Relaxed crystal structures

NaCdBi (Pnma), relaxed in PBEsol:
{"group": "Pnma", "cell": {"a": 8.05, "b": 4.793, "c": 8.74}, "sites": [["Na", "4c", 0.0191, 0.25, 0.1822], ["Cd", "4c", 0.1426, 0.25, 0.5695], ["Bi", "4c", 0.2688, 0.25, 0.8884]]}

InSnBi (Pnma), relaxed in r2SCAN+rVV10:
{"group": "Pnma", "cell": {"a": 11.291, "b": 3.323, "c": 9.307}, "sites": [["In", "4c", 0.0901, 0.25, 0.1018], ["Sn", "4c", 0.0891, 0.25, 0.7054], ["Bi", "4c", 0.3154, 0.25, 0.9116]]}

LiYbBi (Pnma), relaxed in r2SCAN+rVV10:
{"group": "Pnma", "cell": {"a": 7.585, "b": 4.687, "c": 8.342}, "sites": [["Li", "4c", 0.1592, 0.25, 0.0745], ["Yb", "4c", 0.0087, 0.25, 0.7077], ["Bi", "4c", 0.2669, 0.25, 0.4037]]}

LiLaBi (P63/mmc), relaxed in r2SCAN+rVV10:
{"group": "P6_3/mmc", "cell": {"a": 4.816, "c": 8.035}, "sites": [["Li", "2c", "1/3", "2/3", 0.25], ["La", "2a", 0, 0, 0], ["Bi", "2d", "1/3", "2/3", 0.75]]}

CaPdBi (Pnma), relaxed in r2SCAN+rVV10:
{"group": "Pnma", "cell": {"a": 7.424, "b": 4.747, "c": 8.094}, "sites": [["Ca", "4c", 0.0064, 0.25, 0.2055], ["Pd", "4c", 0.309, 0.25, 0.9208], ["Bi", "4c", 0.1991, 0.25, 0.593]]}
